Relaxed point defects in AcAl4 (I4/mmm)

Each is one defect in a periodic cell, named by the atoms that it adds and removes. Nearby atoms may have rearranged, and its site needn't be the most stable one. Unless it was free, the lattice is the bulk crystal's, which may come from another functional.

One interstitial H atom (Ac2Al8H), relaxed in r2SCAN with the lattice free:
11
Lattice="4.7361 -4.5013 -0.0417 -7.0631 6.7405 -5.3558 4.6711 4.4347 -0.023" pbc="T T T"
Ac -2.319 6.761 -5.288
Al 0.013 4.481 -4.234
Al -4.66 4.527 -3.936
Al 2.28 4.614 -2.772
Al -0.181 2.349 -2.694
Al -2.227 4.404 -2.737
Al 0.192 6.625 -2.739
Al 2.27 2.261 -1.498
Al 2.422 -2.22 -1.19
H 4.095 2.238 -1.153
Ac 0.074 0.017 -0.153
